Relaxed crystal structures

W2NiPt3 (Pmmm), relaxed in r2SCAN:
{"group": "Pmmm", "cell": {"a": 2.753, "b": 8.185, "c": 7.714}, "sites": [["W", "1a", 0, 0, 0], ["Ni", "2m", 0, 0.344, 0], ["W", "2t", 0.5, 0.5, 0.2374], ["Pt", "4v", 0.5, 0.1693, 0.2397], ["W", "1c", 0, 0, 0.5], ["Pt", "2n", 0, 0.3368, 0.5]]}

Ta2NiPt3 (Pmmm), relaxed in r2SCAN:
{"group": "Pmmm", "cell": {"a": 2.864, "b": 8.409, "c": 7.541}, "sites": [["Ta", "1a", 0, 0, 0], ["Ni", "2m", 0, 0.3442, 0], ["Ta", "2t", 0.5, 0.5, 0.2368], ["Pt", "4v", 0.5, 0.1703, 0.237], ["Ta", "1c", 0, 0, 0.5], ["Pt", "2n", 0, 0.3368, 0.5]]}

W2NiPt3 (Pmmn), relaxed in r2SCAN:
{"group": "Pmmn", "origin": 2, "cell": {"a": 2.758, "b": 8.203, "c": 15.329}, "sites": [["W", "2a", 0.25, 0.25, 0.0505], ["Ni", "4e", 0.25, 0.5841, 0.0558], ["W", "2a", 0.25, 0.25, 0.8264], ["Pt", "4e", 0.25, 0.5823, 0.8259], ["W", "2a", 0.25, 0.25, 0.3051], ["Pt", "4e", 0.25, 0.5865, 0.3048], ["W", "2a", 0.25, 0.25, 0.5652], ["Pt", "4e", 0.25, 0.5864, 0.5652]]}

Mo2NiPt3 (Pmmm), relaxed in r2SCAN:
{"group": "Pmmm", "cell": {"a": 2.738, "b": 8.188, "c": 7.718}, "sites": [["Mo", "1a", 0, 0, 0], ["Ni", "2m", 0, 0.3434, 0], ["Mo", "2t", 0.5, 0.5, 0.2374], ["Pt", "4v", 0.5, 0.1696, 0.2398], ["Mo", "1c", 0, 0, 0.5], ["Pt", "2n", 0, 0.3365, 0.5]]}

W2NiPt3 (Pmma), relaxed in r2SCAN:
{"group": "Pmma", "cell": {"a": 5.48, "b": 3.897, "c": 8.144}, "sites": [["W", "2e", 0.25, 0, 0.0007], ["Ni", "2e", 0.25, 0, 0.3366], ["Pt", "2e", 0.25, 0, 0.6564], ["W", "2d", 0, 0.5, 0.5], ["Pt", "4j", 0.0048, 0.5, 0.1686]]}

W2NiPt3 (Pmmm), relaxed in r2SCAN:
{"group": "Pmmm", "cell": {"a": 2.752, "b": 8.191, "c": 15.416}, "sites": [["W", "1a", 0, 0, 0], ["Pt", "2m", 0, 0.3238, 0], ["W", "2t", 0.5, 0.5, 0.1199], ["Ni", "4v", 0.5, 0.1549, 0.1207], ["W", "2q", 0, 0, 0.2392], ["Pt", "4u", 0, 0.3307, 0.2395], ["W", "2t", 0.5, 0.5, 0.3706], ["Pt", "4v", 0.5, 0.1636, 0.3706], ["W", "1c", 0, 0, 0.5], ["Pt", "2n", 0, 0.3366, 0.5]]}
